Relaxed structures: Mo(110) on W2C(111) (ζ-Fe2N structure)

The metal film is strained to fit the substrate, and the learned potential PET-MAD placed it. DFT then relaxed the substrate's upper half and the film's two nearest planes, with the rest of the film rigid.

The substrate's slab alone (12 C and 24 W atoms), relaxed in r2SCAN+rVV10:
36
Lattice="7.0126 0 0 -3.1639 6.9967 0 0 0 27.5154" pbc="T T F"
C 0.563 4.571 5.5
C 2.204 1.266 5.622
W 0.336 6.705 5.623
W 2.642 4.711 5.773
W -1.429 4.457 6.158
C 5.733 2.38 6.342
C 4.114 6.001 6.308
W 0.819 2.601 6.373
W 3.662 2.369 6.717
W 5.795 0.372 6.924
W 1.677 0.063 7.44
W 0.806 5.139 7.73
W 3.631 4.931 8.267
W -1.153 3.022 8.517
C 3.779 2.855 8.732
C 2.195 6.405 8.719
W 1.697 2.727 8.983
W 3.946 0.824 9.302
C 1.859 0.703 9.532
C 0.277 4.201 9.532
W -0.23 0.566 9.736
W -1.18 5.63 10.059
W 1.764 5.296 10.5
W 3.969 3.547 10.735
W -0.263 3.202 11.274
W 2.014 1.276 11.577
C -0.085 1.091 11.738
W 4.802 0.985 11.976
W 3.929 6.009 12.229
W -0.288 5.758 12.557
C 1.822 6.027 12.637
C 3.405 2.401 12.687
W 1.973 3.947 12.847
W 4.881 3.691 13.255
C -0.036 3.896 13.539
W 0.08 1.892 13.556

The strained film alone (28 Mo atoms), relaxed in r2SCAN+rVV10:
28
Lattice="7.0126 0 0 -3.1639 6.9967 0 0 0 27.5154" pbc="T T F"
Mo 3.29 0.388 15.848
Mo 5.843 1.388 15.848
Mo 1.384 2.388 15.848
Mo 3.938 3.387 15.848
Mo -0.522 4.386 15.848
Mo 2.032 5.386 15.848
Mo -2.427 6.386 15.848
Mo 1.059 0.888 17.966
Mo 3.612 1.887 17.966
Mo -0.847 2.887 17.966
Mo 1.706 3.886 17.966
Mo 4.26 4.886 17.966
Mo -0.199 5.885 17.966
Mo 2.354 6.885 17.966
Mo 3.289 0.388 20.182
Mo 5.843 1.388 20.182
Mo 1.384 2.387 20.182
Mo 3.937 3.387 20.182
Mo -0.522 4.386 20.182
Mo 2.031 5.386 20.182
Mo -2.428 6.386 20.182
Mo 1.06 0.888 22.405
Mo 3.613 1.888 22.405
Mo -0.846 2.887 22.405
Mo 1.707 3.887 22.405
Mo 4.261 4.886 22.405
Mo -0.198 5.886 22.405
Mo 2.355 6.885 22.405
